Relaxed point defects in BiScTe3 (P2/m)

Each is one defect in a periodic cell, named by the atoms that it adds and removes. Nearby atoms may have rearranged, and its site needn't be the most stable one. Unless it was free, the lattice is the bulk crystal's, which may come from another functional.

One Te vacancy (Bi10Sc10Te29, charge +2), relaxed in r2SCAN+rVV10:
49
Lattice="-7.4261 8.4728 0.035 4.9035 4.2364 10.3594 2.5225 8.4728 -10.3944" pbc="T T T"
Sc 0.984 10.58 -8.823
Bi -2.456 12.66 -8.153
Te 0.285 8.54 -6.928
Te 0.306 12.62 -6.918
Te -3.865 14.862 -6.702
Te -1.002 6.356 -3.703
Te -1.009 10.58 -3.678
Te -1.05 14.817 -3.712
Te 2.297 8.47 -3.51
Te -5.124 12.713 -3.462
Te 2.289 12.695 -3.531
Bi 4.904 12.705 -2.155
Bi -2.46 16.971 -2.178
Bi -2.449 8.487 -2.13
Bi -2.456 12.677 -2.138
Sc 1.201 14.83 -1.887
Sc 1.234 6.335 -1.837
Sc -6.136 10.589 -1.786
Sc 1.274 10.578 -1.814
Te 3.6 14.858 -0.056
Te 0.002 0.033 0.023
Te 0.002 4.198 0.016
Te -0.002 8.451 0.008
Te -3.677 10.588 -0.001
Te 3.701 10.578 -0.004
Te -0.007 12.716 0.018
Te -0.006 16.953 0.012
Te 3.685 6.339 0.077
Te -3.758 6.372 0.1
Sc -1.246 10.584 1.817
Sc 6.157 10.599 1.791
Sc -1.194 6.324 1.858
Sc -1.229 14.845 1.884
Bi 2.624 4.384 2.023
Bi -4.784 8.319 2.05
Bi 2.465 8.553 2.182
Bi 2.448 12.717 2.155
Te -2.231 8.421 3.52
Te 5.133 8.496 3.499
Te -2.263 12.71 3.53
Te 1.091 6.33 3.679
Te 0.99 10.62 3.714
Te 1.015 14.816 3.744
Te 3.892 6.322 6.672
Te -3.604 10.614 6.677
Te -0.23 8.504 6.893
Te -0.227 12.706 6.912
Bi 2.48 8.443 8.132
Sc -1.319 10.608 8.565

One Sc vacancy (Bi10Sc9Te30, charge -3), relaxed in r2SCAN+rVV10:
49
Lattice="-7.4261 8.4728 0.035 4.9035 4.2364 10.3594 2.5225 8.4728 -10.3944" pbc="T T T"
Te 2.524 8.485 -10.357
Sc 1.257 10.593 -8.551
Bi -2.475 12.717 -8.25
Te 0.22 8.475 -6.889
Te 0.209 12.694 -6.9
Te 3.529 10.593 -6.706
Te -3.858 14.818 -6.659
Te -1.071 10.552 -3.806
Te -0.993 6.357 -3.681
Te 2.316 12.817 -3.56
Te -0.977 14.83 -3.646
Te 2.315 8.397 -3.542
Te -5.129 12.669 -3.426
Bi -2.393 8.54 -2.183
Bi -2.366 12.601 -2.208
Bi 4.828 12.692 -2.168
Bi -2.579 16.92 -2.126
Sc 1.317 6.412 -1.857
Sc -6.156 10.58 -1.758
Sc 1.317 14.769 -1.84
Te -0.004 4.211 0.018
Te 3.694 6.332 -0.014
Te -3.728 6.36 0.036
Te -0.046 8.385 0.038
Te -3.704 10.589 0.027
Te -0.02 12.784 0.043
Te 3.735 14.837 -0.014
Te 0.002 16.954 0.015
Te 3.828 10.599 0.066
Sc -1.26 6.382 1.826
Sc -1.227 10.588 1.763
Sc 6.139 10.568 1.805
Sc -1.269 14.796 1.811
Bi 2.474 8.492 2.012
Bi 2.457 4.25 2.13
Bi 2.46 12.694 2.063
Bi -4.96 8.473 2.16
Te 5.106 8.45 3.469
Te -2.289 8.491 3.504
Te -2.307 12.669 3.501
Te 1.009 10.59 3.633
Te 0.974 14.817 3.648
Te 1.022 6.386 3.658
Te 3.902 6.35 6.74
Te -3.556 10.575 6.784
Te -0.223 8.536 6.92
Te -0.242 12.701 6.936
Bi 2.444 8.491 8.243
Sc -1.273 10.595 8.624

One Sc vacancy (Bi10Sc9Te30, charge -2, atomic moments summing to 0.6 μB), relaxed in r2SCAN+rVV10:
49
Lattice="-7.4261 8.4728 0.035 4.9035 4.2364 10.3594 2.5225 8.4728 -10.3944" pbc="T T T"
Te 2.514 8.485 -10.363
Sc 1.253 10.586 -8.55
Bi -2.469 12.718 -8.232
Te 0.215 8.47 -6.887
Te 0.205 12.698 -6.9
Te 3.533 10.593 -6.707
Te -3.863 14.839 -6.653
Te -1.073 10.573 -3.824
Te -0.994 6.341 -3.672
Te -0.992 14.827 -3.666
Te 2.304 12.85 -3.617
Te 2.301 8.414 -3.533
Te -5.131 12.676 -3.442
Bi -2.378 8.539 -2.181
Bi -2.39 12.614 -2.22
Bi 4.851 12.687 -2.18
Bi -2.566 16.909 -2.133
Sc 1.299 6.398 -1.827
Sc -6.154 10.573 -1.756
Sc 1.274 14.796 -1.813
Te -0.003 4.206 0.023
Te -3.724 6.359 0.039
Te -0.016 8.388 0.035
Te -3.701 10.596 0.017
Te -0.011 12.777 0.025
Te -3.715 14.794 0.02
Te 3.716 14.83 -0.013
Te 0 16.961 0.018
Te 3.81 10.591 0.074
Sc -1.272 6.376 1.815
Sc -1.225 10.586 1.76
Sc 6.144 10.57 1.807
Sc -1.258 14.791 1.799
Bi 2.489 8.502 2.04
Bi 2.472 4.241 2.138
Bi 2.447 12.707 2.075
Bi -4.953 8.483 2.159
Te 5.122 8.439 3.471
Te -2.287 8.493 3.498
Te -2.288 12.673 3.498
Te 1.011 10.588 3.64
Te 1.016 6.359 3.683
Te 0.979 14.821 3.668
Te 3.896 6.345 6.734
Te -3.555 10.568 6.771
Te -0.223 8.526 6.918
Te -0.235 12.694 6.939
Bi 2.441 8.484 8.251
Sc -1.269 10.593 8.624

One Bi vacancy (Bi9Sc10Te30, charge -3), loosely relaxed in r2SCAN+rVV10:
49
Lattice="-7.4261 8.4728 0.035 4.9035 4.2364 10.3594 2.5225 8.4728 -10.3944" pbc="T T T"
Sc 1.342 10.602 -8.536
Bi -2.478 12.862 -8.207
Te 0.219 8.467 -6.893
Te 0.197 12.72 -6.912
Te 3.547 10.462 -6.831
Te -3.838 14.983 -6.827
Te -0.993 10.587 -3.652
Te -0.995 14.817 -3.652
Te -0.995 6.335 -3.637
Te 2.31 8.48 -3.5
Te -5.12 12.715 -3.464
Te 2.322 12.714 -3.49
Bi -2.475 8.472 -2.095
Bi -2.499 12.651 -2.06
Bi 5.042 12.72 -2.097
Bi -2.441 16.927 -2.127
Sc 1.284 6.352 -1.826
Sc 1.303 10.615 -1.825
Sc 1.288 14.81 -1.833
Sc -6.14 10.577 -1.747
Te 0.002 4.255 0.002
Te -3.729 6.398 -0.004
Te -7.389 8.471 0.023
Te 0.018 8.474 -0.021
Te -3.719 10.544 -0.011
Te 3.715 10.584 -0.02
Te 0 12.709 0.004
Te -3.709 14.818 0.012
Te 3.715 14.826 -0.034
Te -0.01 16.937 -0.007
Sc 6.267 10.605 1.83
Sc -1.285 14.804 1.83
Sc -1.335 6.448 1.878
Sc -1.336 10.5 1.852
Bi 2.467 8.442 2.129
Bi 2.481 12.713 2.112
Bi 2.39 4.107 2.176
Te -2.448 8.483 3.352
Te 5.129 8.46 3.457
Te -2.318 12.685 3.489
Te 1.011 10.59 3.645
Te 1.009 14.845 3.633
Te 1.006 6.334 3.666
Te 3.924 6.375 6.748
Te -3.503 10.583 6.727
Te -0.224 8.489 6.887
Te -0.214 12.721 6.888
Bi 2.37 8.518 8.331
Sc -1.235 10.616 8.593

One interstitial Te atom (Bi10Sc10Te31, charge -2), loosely relaxed in r2SCAN+rVV10:
51
Lattice="-7.4261 8.4728 0.035 4.9035 4.2364 10.3594 2.5225 8.4728 -10.3944" pbc="T T T"
Sc 1.544 10.515 -8.564
Bi -2.388 12.786 -8.388
Te 0.267 8.454 -6.967
Te 0.19 12.725 -7.023
Te -4.079 14.565 -6.682
Te 3.195 11.18 -6.135
Bi -2.491 17.101 -6.105
Te -0.975 10.535 -3.847
Te -0.956 15.07 -3.78
Te -0.901 6.273 -3.727
Te 2.3 8.476 -3.491
Te -5.173 12.565 -3.413
Te 1.918 12.878 -3.434
Bi -2.404 12.699 -2.352
Bi 4.802 12.75 -2.428
Bi -2.427 8.448 -2.267
Bi -2.495 16.96 -2.046
Sc 1.314 6.259 -1.854
Sc 1.177 10.637 -1.854
Sc 1.259 15.038 -1.824
Sc -6.073 10.407 -1.488
Te -3.332 10.752 -0.351
Te 6.982 12.503 -0.41
Te -3.737 6.462 -0.067
Te 0.009 8.462 -0.119
Te 3.619 10.635 -0.108
Te 0.026 12.803 -0.056
Te 3.733 14.849 -0.116
Te 0.008 4.243 -0.005
Te -3.699 14.751 -0.035
Te -0.039 16.994 -0.022
Te -5.695 9.465 1.514
Sc -1.295 6.366 1.719
Sc 6.097 10.578 1.725
Sc -1.197 10.699 1.699
Sc -1.294 14.806 1.766
Bi 2.439 8.469 1.993
Bi 2.502 12.767 2.041
Bi 2.397 4.005 2.255
Te -2.147 8.544 3.267
Te 5.06 8.433 3.381
Te 0.996 6.415 3.544
Te -2.28 12.687 3.477
Te 1.025 14.88 3.546
Te 1.064 10.633 3.568
Te -3.53 10.563 6.675
Te 4.007 6.385 6.778
Te -0.154 8.554 6.813
Te -0.238 12.739 6.879
Bi 2.438 8.53 8.271
Sc -1.232 10.6 8.515

One interstitial Sc atom (Bi10Sc11Te30, charge +3), relaxed in r2SCAN+rVV10:
51
Lattice="-7.4261 8.4728 0.035 4.9035 4.2364 10.3594 2.5225 8.4728 -10.3944" pbc="T T T"
Te 2.506 8.497 -10.363
Sc 1.219 10.607 -8.535
Bi -2.466 12.778 -8.177
Te 0.202 8.474 -6.889
Te 0.207 12.734 -6.871
Te 3.484 10.59 -6.653
Te -3.934 14.853 -6.654
Te -0.963 6.356 -3.761
Te -0.97 10.56 -3.72
Te -1.034 14.818 -3.693
Te 2.316 8.472 -3.522
Te -5.113 12.678 -3.504
Te 2.289 12.748 -3.526
Bi -2.441 12.637 -2.192
Bi -2.343 8.438 -2.138
Bi 4.862 12.827 -2.087
Bi -2.529 16.814 -2.045
Sc 1.3 6.337 -1.877
Sc -6.182 10.625 -1.793
Sc 1.297 10.591 -1.844
Sc 1.194 14.787 -1.822
Te -0.003 4.234 -0.009
Te -3.694 6.374 0.046
Te 0.011 8.445 -0.044
Te -3.738 10.566 -0.027
Te 3.709 10.588 -0.024
Te 0.003 12.715 -0.031
Te -3.703 14.755 0.025
Te 3.698 14.895 -0.039
Te -0.004 16.94 0.021
Sc -1.274 10.578 1.621
Sc -1.247 6.312 1.811
Sc 6.123 10.588 1.796
Sc -1.199 14.864 1.805
Bi 2.555 8.354 2.041
Bi 2.521 12.833 2.038
Bi 2.358 4.166 2.158
Bi -5.086 8.504 2.16
Te -2.319 8.493 3.44
Te -2.308 12.684 3.425
Te 5.133 8.427 3.471
Te 1.045 10.583 3.512
Te 1.013 6.35 3.663
Te 1.028 14.835 3.679
Sc -1.273 10.589 5.189
Te 3.884 6.35 6.681
Te -3.577 10.591 6.878
Te -0.204 12.687 6.934
Te -0.218 8.492 6.953
Bi 2.541 8.539 8.18
Sc -1.246 10.603 8.753

One interstitial Bi atom (Bi11Sc10Te30, charge +5), loosely relaxed in r2SCAN+rVV10:
51
Lattice="-7.4261 8.4728 0.035 4.9035 4.2364 10.3594 2.5225 8.4728 -10.3944" pbc="T T T"
Sc 1.293 10.547 -8.637
Bi -2.016 12.642 -8.639
Te 0.12 8.404 -7.012
Te 0.307 12.647 -6.902
Te -3.988 13.948 -6.722
Bi 2.72 8.206 -5.772
Te -1.073 14.857 -3.79
Te -0.989 6.357 -3.726
Te -1.015 10.679 -3.731
Te 2.308 12.715 -3.566
Te -5.241 12.684 -3.413
Te 2.264 8.494 -2.985
Bi 5.017 12.659 -2.292
Bi -2.547 12.788 -2.267
Bi -2.411 8.515 -2.24
Bi -2.193 17.031 -2.114
Sc 1.297 14.874 -1.956
Sc -6.222 10.475 -1.77
Sc 1.091 6.179 -1.687
Sc 1.151 10.849 -1.736
Te -3.628 6.397 -0.085
Te 3.779 14.721 -0.146
Te -0.046 4.162 0.012
Te 3.663 6.478 -0.02
Te -0.069 8.527 -0.029
Te -3.723 10.617 0.025
Te 3.646 10.675 0.003
Te -0.104 12.826 0.015
Te 0.07 16.908 -0.049
Te -0.014 21.067 -0.009
Sc 6.072 10.43 1.714
Sc -1.226 6.351 1.81
Sc -1.364 14.91 1.84
Bi -4.713 8.575 1.88
Sc -1.313 10.568 1.863
Bi 2.636 4.519 1.997
Bi 2.18 12.774 1.962
Bi 2.343 8.606 2.107
Te 1.139 2.243 3.522
Te -2.283 8.431 3.518
Te 4.936 8.465 3.477
Te -2.268 12.755 3.522
Te 1.044 6.412 3.639
Te 0.951 10.732 3.682
Te 0.934 15.14 3.658
Te 3.919 6.305 6.6
Te -3.48 10.582 6.567
Te -0.197 8.495 6.788
Te -0.207 12.736 6.849
Bi 2.473 8.415 8.103
Sc -1.231 10.596 8.481

One interstitial Bi atom (Bi11Sc10Te30, charge +3), loosely relaxed in r2SCAN+rVV10:
51
Lattice="-7.4261 8.4728 0.035 4.9035 4.2364 10.3594 2.5225 8.4728 -10.3944" pbc="T T T"
Te 2.451 8.524 -10.359
Sc 1.199 10.603 -8.509
Bi -2.483 12.786 -8.153
Te 0.187 8.473 -6.872
Te 0.198 12.734 -6.859
Te -3.954 14.872 -6.656
Te 3.48 10.594 -6.642
Te -0.959 6.351 -3.769
Te -0.949 10.545 -3.717
Te -1.019 14.83 -3.713
Te 2.33 8.474 -3.535
Te -5.104 12.682 -3.522
Te 2.273 12.75 -3.536
Te -1.107 19.083 -3.356
Bi -2.427 12.63 -2.218
Bi -2.292 8.432 -2.105
Bi 4.822 12.894 -2.077
Bi -2.542 16.765 -2.028
Sc 1.321 6.339 -1.902
Sc 1.321 10.588 -1.849
Sc -6.196 10.655 -1.796
Sc 1.174 14.767 -1.809
Te 0.067 8.416 -0.054
Te -3.751 10.568 -0.058
Te 0.009 12.71 -0.056
Te -0.003 4.233 -0.01
Te 3.712 10.588 -0.024
Te -3.69 14.712 0.01
Te 3.684 14.94 -0.02
Te -0.012 16.942 0.045
Te -3.678 6.373 0.074
Sc -1.297 10.556 1.548
Sc -1.228 6.286 1.811
Sc 6.1 10.589 1.805
Sc -1.178 14.881 1.795
Bi 2.592 8.292 2.028
Bi 2.536 12.884 2.018
Bi 2.296 4.17 2.13
Bi -5.142 8.513 2.125
Te -2.383 8.44 3.337
Te 1.091 10.572 3.35
Te -2.376 12.701 3.327
Te 5.145 8.419 3.484
Te 1.005 6.353 3.684
Te 1.013 14.823 3.7
Bi -1.271 10.58 5.193
Te 3.896 6.348 6.659
Te -0.14 12.737 7.035
Te -0.149 8.47 7.056
Bi 2.606 8.533 8.21
Sc -1.225 10.625 8.825

Te in place of one Sc atom (Bi10Sc9Te31, charge +1), relaxed in r2SCAN+rVV10:
50
Lattice="-7.4261 8.4728 0.035 4.9035 4.2364 10.3594 2.5225 8.4728 -10.3944" pbc="T T T"
Sc 1.232 10.571 -8.559
Bi -2.436 12.697 -8.187
Te 0.209 8.463 -6.873
Te 0.212 12.691 -6.882
Te 3.525 10.59 -6.73
Te -3.879 14.845 -6.67
Te -1.163 10.586 -3.861
Te -1.013 6.329 -3.646
Te 2.337 8.376 -3.615
Te 2.358 12.859 -3.633
Te -1.018 14.841 -3.629
Te -5.126 12.747 -3.449
Te 1.246 10.604 -2.255
Bi -2.481 8.416 -2.071
Bi -2.481 12.736 -2.056
Bi 5.028 12.698 -2.103
Bi -2.419 16.972 -2.047
Sc -6.143 10.588 -1.784
Sc 1.204 6.308 -1.742
Sc 1.229 14.872 -1.748
Te -0.012 4.208 0.018
Te -3.719 6.345 0.011
Te 3.707 6.347 -0.016
Te -0.026 8.42 0.028
Te -7.417 8.474 0.034
Te -3.714 10.587 0.023
Te 3.773 10.594 0.041
Te -0.023 12.773 0.045
Te 3.706 14.823 -0.001
Te -0.012 16.958 0.025
Sc -1.279 6.354 1.828
Sc -1.271 10.591 1.827
Sc 6.144 10.594 1.822
Sc -1.298 14.819 1.848
Bi 2.463 4.242 2.141
Bi 2.455 8.524 2.117
Bi 2.454 12.7 2.124
Bi -4.944 8.482 2.177
Te -2.302 8.469 3.515
Te 5.112 8.47 3.487
Te -2.308 12.692 3.522
Te 0.998 6.358 3.671
Te 1 10.594 3.685
Te 1.009 14.832 3.714
Te 3.901 6.337 6.687
Te -3.522 10.585 6.733
Te -0.227 8.454 6.897
Te -0.211 12.708 6.895
Bi 2.432 8.439 8.245
Sc -1.246 10.587 8.573

Te in place of one Sc atom (Bi10Sc9Te31, charge -1), loosely relaxed in r2SCAN+rVV10:
50
Lattice="-7.4261 8.4728 0.035 4.9035 4.2364 10.3594 2.5225 8.4728 -10.3944" pbc="T T T"
Te 2.529 8.486 -10.325
Sc 1.247 10.59 -8.498
Bi -2.424 12.699 -8.218
Te 0.218 8.455 -6.85
Te 0.227 12.722 -6.859
Te 3.531 10.591 -6.663
Te -3.847 14.781 -6.67
Te -1.468 10.574 -3.982
Te 2.47 7.963 -3.66
Te -1.014 6.34 -3.624
Te 2.499 13.253 -3.641
Te -0.99 14.838 -3.58
Te -5.103 12.642 -3.378
Te 1.293 10.598 -3.343
Bi -2.474 8.442 -2.057
Bi 4.966 12.72 -2.074
Bi -2.431 12.694 -2.041
Bi -2.485 16.947 -2.034
Sc 1.212 6.282 -1.726
Sc -6.146 10.568 -1.717
Sc 1.251 14.89 -1.703
Te -3.722 6.361 0.042
Te -0.01 8.406 0.017
Te -3.726 14.789 0.047
Te 3.747 14.833 0.028
Te -0.012 16.97 0.045
Te -0.009 4.191 0.062
Te -3.702 10.581 0.07
Te 3.812 10.62 0.057
Te 0.013 12.781 0.051
Sc -1.247 6.41 1.823
Sc -1.215 10.583 1.787
Sc 6.125 10.578 1.823
Sc -1.298 14.778 1.825
Bi 2.498 8.532 2.051
Bi 2.475 12.698 2.104
Bi 2.471 4.243 2.184
Bi -4.947 8.472 2.225
Te -2.276 8.492 3.532
Te 5.114 8.454 3.491
Te -2.289 12.66 3.529
Te 1.046 6.432 3.628
Te 1.023 10.592 3.668
Te 0.97 14.829 3.652
Te 3.927 6.354 6.748
Te -3.561 10.585 6.779
Te -0.227 8.567 6.947
Te -0.246 12.704 6.947
Bi 2.431 8.461 8.274
Sc -1.283 10.606 8.636

Sc in place of one Te atom (Bi10Sc11Te29, charge +1), loosely relaxed in r2SCAN+rVV10:
50
Lattice="-7.4261 8.4728 0.035 4.9035 4.2364 10.3594 2.5225 8.4728 -10.3944" pbc="T T T"
Bi -4.57 16.884 -9.988
Sc 1.325 10.643 -8.345
Bi -2.388 12.881 -8.23
Te -3.709 15.497 -7.415
Te 0.237 12.773 -6.765
Te 0.255 8.485 -6.712
Te -0.917 6.237 -3.585
Te -0.853 10.619 -3.598
Te -0.916 14.814 -3.602
Te 2.365 8.437 -3.46
Te -4.995 12.714 -3.369
Te 2.605 12.69 -3.076
Te -1.024 19.15 -3.115
Bi -2.301 8.442 -2.151
Bi -2.349 12.639 -1.97
Bi -2.459 16.77 -2.019
Sc 1.348 6.32 -1.731
Sc 1.331 10.479 -1.687
Sc 1.296 14.896 -1.675
Sc -5.829 10.621 -1.586
Sc 4.997 12.623 -1.381
Te -3.584 6.426 0.047
Te 0.04 4.228 0.072
Te 0.137 8.433 0.109
Te -3.513 10.476 0.091
Te 0.107 12.698 0.119
Te -3.621 14.838 0.119
Te 0.035 16.933 0.073
Te 3.728 10.562 0.165
Te 3.816 14.813 0.169
Bi 2.556 4.092 1.855
Sc -1.278 6.412 1.937
Sc 6.058 10.577 1.924
Sc -1.157 14.873 1.916
Sc -1.182 10.408 1.992
Bi 2.595 8.512 2.347
Bi 2.491 12.782 2.356
Te -2.331 8.437 3.488
Te -2.261 12.685 3.532
Te 1.276 2.017 3.622
Te 1.069 6.331 3.673
Te 5.254 8.427 3.677
Te 1.084 10.607 3.849
Te 1.074 14.985 3.779
Bi 2.519 4.172 5.355
Te -0.191 8.458 6.956
Te -0.115 12.728 6.981
Te 3.951 6.088 7.466
Bi 2.36 8.566 8.45
Sc -1.034 10.599 8.71

Sc in place of one Te atom (Bi10Sc11Te29, charge +3), relaxed in r2SCAN+rVV10:
50
Lattice="-7.4261 8.4728 0.035 4.9035 4.2364 10.3594 2.5225 8.4728 -10.3944" pbc="T T T"
Sc 1.144 10.599 -9.028
Bi -2.501 12.727 -8.191
Te 0.371 8.571 -7.055
Te 0.383 12.641 -7.069
Te -3.813 14.956 -6.738
Sc 1.17 10.61 -5.182
Te -0.977 6.347 -3.715
Te -0.996 14.866 -3.732
Te -5.078 12.772 -3.552
Te 2.389 8.532 -3.513
Te -1.005 10.592 -3.518
Te 2.393 12.667 -3.532
Bi 5.162 12.685 -2.213
Bi -2.507 8.295 -2.063
Bi -2.528 12.897 -2.093
Bi -2.349 17.005 -2.105
Sc 1.29 6.334 -1.859
Sc -6.081 10.591 -1.894
Sc 1.264 14.859 -1.917
Sc 1.356 10.609 -1.641
Te 0.107 4.21 -0.058
Te -3.63 10.608 -0.056
Te 3.646 14.817 -0.106
Te -3.671 6.316 0
Te -7.332 8.48 -0.031
Te 0.072 8.464 -0.031
Te 3.795 10.62 0.004
Te 0.062 12.738 0.003
Te -3.707 14.834 -0.033
Te 0.07 16.927 -0.009
Sc -1.111 6.4 1.753
Sc 6.285 10.543 1.761
Sc -1.215 10.582 1.814
Sc -1.279 14.825 1.849
Bi 2.384 12.742 2.118
Bi 2.47 3.874 2.17
Bi 2.497 8.444 2.162
Bi -4.901 8.789 2.155
Te -2.257 8.449 3.437
Te 5.178 8.497 3.461
Te -2.28 12.657 3.47
Te 1.087 6.239 3.611
Te 1.059 10.583 3.675
Te 1.012 14.842 3.717
Te 3.987 6.34 6.604
Te -3.449 10.585 6.635
Te -0.17 8.436 6.793
Te -0.149 12.682 6.82
Bi 2.468 8.445 8.153
Sc -1.16 10.56 8.484

Sc in place of one Te atom (Bi10Sc11Te29, charge +5), loosely relaxed in r2SCAN+rVV10:
50
Lattice="-7.4261 8.4728 0.035 4.9035 4.2364 10.3594 2.5225 8.4728 -10.3944" pbc="T T T"
Sc 1.063 10.571 -9.045
Bi -2.494 12.593 -8.172
Te 0.405 12.616 -7.064
Te 0.382 8.562 -7.046
Te -3.786 14.834 -6.741
Sc 1.107 10.583 -5.143
Te -1.037 14.826 -3.751
Te -0.982 6.367 -3.747
Te 2.357 8.533 -3.496
Te -1.075 10.597 -3.486
Te 2.341 12.654 -3.533
Te -5.085 12.773 -3.521
Bi 5.113 12.667 -2.237
Bi -2.305 17.047 -2.229
Bi -2.498 8.317 -2.046
Bi -2.547 12.862 -2.045
Sc 1.217 6.322 -1.864
Sc 1.224 14.872 -1.936
Sc -6.057 10.596 -1.847
Sc 1.336 10.607 -1.61
Te 3.625 14.807 -0.158
Te 0.061 4.212 -0.065
Te 3.716 6.43 0.028
Te 0.058 8.459 -0.007
Te -3.639 10.586 -0.038
Te 3.79 10.611 -0.002
Te 0.041 12.742 0.037
Te 0.06 16.939 -0.025
Te -3.683 6.279 0.067
Sc 6.268 10.539 1.746
Sc -1.064 6.391 1.789
Sc -1.237 10.586 1.806
Sc -1.211 14.863 1.898
Bi 2.668 4.417 1.961
Bi -4.71 8.288 1.978
Bi 2.372 12.736 2.132
Bi 2.501 8.605 2.214
Te -2.195 8.39 3.478
Te 5.185 8.535 3.496
Te -2.234 12.716 3.498
Te 1.155 6.346 3.656
Te 1.004 10.642 3.727
Te 1.037 14.816 3.787
Te 3.995 6.302 6.574
Te -3.484 10.6 6.553
Te -0.174 8.451 6.802
Te -0.156 12.698 6.856
Bi 2.542 8.383 8.036
Sc -1.223 10.577 8.465
Te -2.465 12.705 10.311

Sc in place of one Te atom (Bi10Sc11Te29, charge -1), relaxed in r2SCAN+rVV10:
50
Lattice="-7.4261 8.4728 0.035 4.9035 4.2364 10.3594 2.5225 8.4728 -10.3944" pbc="T T T"
Sc 1.451 10.652 -8.79
Bi -2.465 12.732 -8.253
Te 0.31 8.544 -7.04
Te 0.275 12.726 -7.036
Te -3.841 14.908 -6.767
Sc 1.447 10.64 -5.312
Te -0.908 6.402 -3.708
Te -0.913 14.86 -3.723
Te -0.932 10.602 -3.61
Te -5.046 12.776 -3.564
Te 2.392 8.53 -3.513
Te 2.397 12.735 -3.497
Bi 5.179 12.719 -2.217
Bi -2.311 16.992 -2.164
Bi -2.479 12.834 -2.104
Bi -2.522 8.43 -2.041
Sc -6.036 10.646 -1.856
Sc 1.347 14.924 -1.871
Sc 1.308 6.329 -1.847
Sc 1.331 10.622 -1.739
Te 0.132 4.279 -0.099
Te -3.637 6.344 -0.067
Te -7.327 8.474 -0.064
Te 0.073 8.502 -0.06
Te -3.656 10.635 -0.088
Te 3.806 10.629 -0.058
Te 0.088 12.764 -0.058
Te 3.761 14.849 -0.124
Te -3.655 14.864 -0.129
Te 0.073 16.986 -0.066
Sc 6.235 10.576 1.714
Sc -1.074 6.437 1.761
Sc -1.275 10.693 1.8
Sc -1.319 14.77 1.788
Bi 2.452 8.412 2.14
Bi 2.451 12.746 2.067
Bi -4.951 8.7 2.185
Te -2.409 12.735 3.263
Bi 1.297 2.652 3.44
Te -2.248 8.496 3.411
Te 5.171 8.503 3.393
Te 1.083 6.274 3.515
Te 1.064 10.611 3.613
Te 1.01 14.852 3.617
Te 4.016 6.373 6.607
Te -3.401 10.62 6.607
Te -0.113 8.469 6.807
Te -0.146 12.747 6.798
Bi 2.586 8.507 8.205
Sc -1.118 10.586 8.454

Sc in place of one Te atom (Bi10Sc11Te29, charge -3), loosely relaxed in r2SCAN+rVV10:
50
Lattice="-7.4261 8.4728 0.035 4.9035 4.2364 10.3594 2.5225 8.4728 -10.3944" pbc="T T T"
Sc 1.473 10.685 -8.654
Bi -2.413 12.787 -8.258
Te 0.346 8.561 -6.983
Te 0.272 12.721 -7.003
Te -4.045 14.669 -6.665
Sc 3.835 10.471 -4.854
Te -0.967 6.402 -3.732
Te -0.967 10.577 -3.72
Te -0.935 14.786 -3.741
Te 2.296 8.449 -3.551
Te -5.118 12.701 -3.523
Te 2.394 12.655 -3.539
Bi -2.536 8.54 -2.106
Bi -2.485 12.626 -2.142
Bi 5.178 12.796 -2.067
Bi -2.371 16.761 -2.06
Sc 1.226 6.278 -1.852
Sc 1.329 14.871 -1.917
Sc -6.113 10.61 -1.806
Sc 1.246 10.599 -1.829
Te -0.002 4.305 -0.146
Te -3.727 6.42 -0.059
Te 0.033 8.489 -0.115
Te -3.708 10.627 -0.077
Te 3.765 10.577 -0.086
Te 0.086 12.742 -0.109
Te -3.7 14.769 -0.101
Te 3.767 14.86 -0.127
Te 0.051 16.959 -0.098
Te -7.314 8.475 0.028
Sc -1.255 6.447 1.743
Sc 6.179 10.612 1.744
Sc -1.272 10.683 1.748
Sc -1.296 14.758 1.759
Bi 2.459 8.389 2.05
Bi 2.559 12.724 2.076
Bi -5.277 8.822 2.975
Bi 1.372 3.356 3.066
Te -2.337 12.742 3.279
Te 5.116 8.455 3.366
Te -2.228 8.553 3.352
Te 1.079 10.594 3.546
Te 1.035 14.841 3.549
Te 0.922 6.413 3.566
Te 3.939 6.396 6.649
Te -3.452 10.605 6.639
Te -0.219 8.507 6.818
Te -0.23 12.756 6.805
Bi 2.472 8.575 8.21
Sc -1.153 10.626 8.532

Sc in place of one Te atom (Bi10Sc11Te29, charge +4, atomic moments summing to 0.6 μB), relaxed in r2SCAN+rVV10:
50
Lattice="-7.4261 8.4728 0.035 4.9035 4.2364 10.3594 2.5225 8.4728 -10.3944" pbc="T T T"
Sc 1.125 10.591 -9.032
Bi -2.494 12.645 -8.178
Te 0.38 8.567 -7.056
Te 0.397 12.634 -7.066
Te -3.797 14.887 -6.739
Sc 1.143 10.594 -5.175
Te -0.976 6.357 -3.75
Te -1.002 14.849 -3.749
Te 2.368 8.526 -3.504
Te -1.04 10.593 -3.506
Te 2.367 12.661 -3.535
Te -5.081 12.763 -3.54
Bi 5.12 12.681 -2.205
Bi -2.332 17.008 -2.172
Bi -2.506 8.312 -2.062
Bi -2.536 12.875 -2.079
Sc 1.241 6.319 -1.873
Sc -6.064 10.592 -1.863
Sc 1.246 14.868 -1.931
Sc 1.342 10.609 -1.633
Te 0.072 4.222 -0.069
Te -3.623 10.593 -0.066
Te 3.641 14.832 -0.125
Te 3.692 6.344 0.012
Te 0.065 8.46 -0.024
Te 3.79 10.603 -0.002
Te 0.051 12.743 0.016
Te 0.061 16.924 -0.017
Te -3.705 6.342 0.063
Sc 6.276 10.535 1.747
Sc -1.079 6.397 1.771
Sc -1.225 10.587 1.798
Sc -1.239 14.838 1.885
Bi 2.576 4.202 2.075
Bi -4.785 8.487 2.069
Bi 2.385 12.74 2.115
Bi 2.505 8.542 2.183
Te -2.205 8.417 3.466
Te 5.185 8.516 3.48
Te -2.245 12.684 3.497
Te 1.132 6.31 3.647
Te 1.031 10.617 3.696
Te 1.03 14.819 3.764
Te 3.982 6.325 6.598
Te -3.482 10.595 6.599
Te -0.178 8.451 6.794
Te -0.165 12.688 6.836
Bi 2.501 8.431 8.085
Sc -1.208 10.57 8.474
Te -2.453 12.706 10.32
